Relaxed surfaces of KNbTe2 (P63/mmc)

Miller indices refer to the conventional cell with roughly a = 3.8 Å, c = 17.5 Å. A slab's termination, or an adsorbate's site, needn't be the most stable one. Unless it was free, the lattice is the bulk crystal's, which may come from another functional.

A (0001) slab (4 K, 4 Nb and 8 Te atoms), relaxed in r2SCAN+rVV10:
16
Lattice="3.8447 0 0 0 6.6592 0 0 0 32.9631" pbc="T T F"
K 0 6.633 7.945
Te 0 2.247 10.369
Te 1.922 5.524 10.404
Nb 0 0.019 12.119
Nb 1.922 3.311 12.131
Te 0 2.217 13.881
Te 1.922 5.552 13.864
K 1.922 3.336 16.484
K 0 6.652 16.48
Te 1.922 1.112 19.082
Te 0 4.437 19.099
Nb 0 0.018 20.832
Nb 1.922 3.31 20.845
Te 1.922 1.082 22.594
Te 0 4.464 22.559
K 1.922 3.356 25.019

A (0001) slab (2 K, 2 Nb and 4 Te atoms), relaxed in r2SCAN+rVV10 with the first 3 atoms held:
8
Lattice="3.8447 0 0 -1.9223 3.3296 0 0 0 30.3567" pbc="T T F"
K 0 0 13.875
Te 0 2.22 16.482
Nb 0 0 18.226
Te 1.922 1.11 7.779
Nb 0 0 9.52
Te 1.922 1.11 11.277
Te 0 2.22 19.974
K 0 0 22.581

A (10-11) slab (16 K, 16 Nb and 32 Te atoms), relaxed in r2SCAN+rVV10 with the first 26 atoms held:
64
Lattice="7.6894 0 0 1.9223 17.7188 0 0 0 28.6411" pbc="T T F"
Te 3.845 10.689 12.085
Te 7.689 10.689 12.085
Te 3.845 1.726 12.63
Te 7.689 1.726 12.63
K 1.922 7.921 12.685
K 5.767 7.921 12.685
Te 3.845 14.116 12.741
Te 7.689 14.116 12.741
Te 3.845 5.152 13.286
Te 7.689 5.152 13.286
Nb 1.922 12.194 13.503
Nb 5.767 12.194 13.503
K 1.922 16.467 14.321
K 5.767 16.467 14.321
Nb 3.845 3.022 15.138
Nb 7.689 3.022 15.138
Te 1.922 10.064 15.355
Te 5.767 10.064 15.355
Te 1.922 1.1 15.9
Te 5.767 1.1 15.9
K 3.845 7.295 15.956
K 7.689 7.295 15.956
Te 1.922 13.49 16.011
Te 5.767 13.49 16.011
Te 1.922 4.527 16.556
Te 5.767 4.527 16.556
K 3.782 16.597 7.339
Te 6.191 2.242 8.047
Te 1.934 11.338 8.81
Te 5.779 11.308 8.829
K 3.843 8.58 8.947
K 7.77 8.574 8.913
Te 2.148 2.038 9.317
Nb 4.388 3.665 9.541
Te 1.907 14.777 9.506
Te 5.771 14.764 9.48
Te 2.074 5.558 9.769
Te 5.86 5.907 10.001
Nb 7.567 3.687 10.051
Nb 3.849 12.815 10.267
Nb 7.695 12.807 10.265
K 7.637 17.5 10.345
K 3.826 17.012 11.12
Nb 2.105 3.601 11.854
Nb 5.585 3.693 11.909
Nb 7.871 11.523 16.733
Nb 3.662 11.615 16.787
K 3.863 15.923 17.521
K 7.742 15.435 18.296
Nb 1.918 2.401 18.374
Nb 5.761 2.409 18.376
Te 7.597 9.309 18.64
Nb 5.889 11.529 18.59
Te 3.693 9.658 18.872
Te 3.86 0.439 19.135
Nb 1.379 11.551 19.1
Te 7.685 0.452 19.161
Te 3.619 13.178 19.324
K 1.924 6.636 19.695
K 5.686 6.642 19.728
Te 3.833 3.878 19.831
Te 7.677 3.908 19.812
Te 7.266 12.974 20.595
K 3.908 16.338 21.302
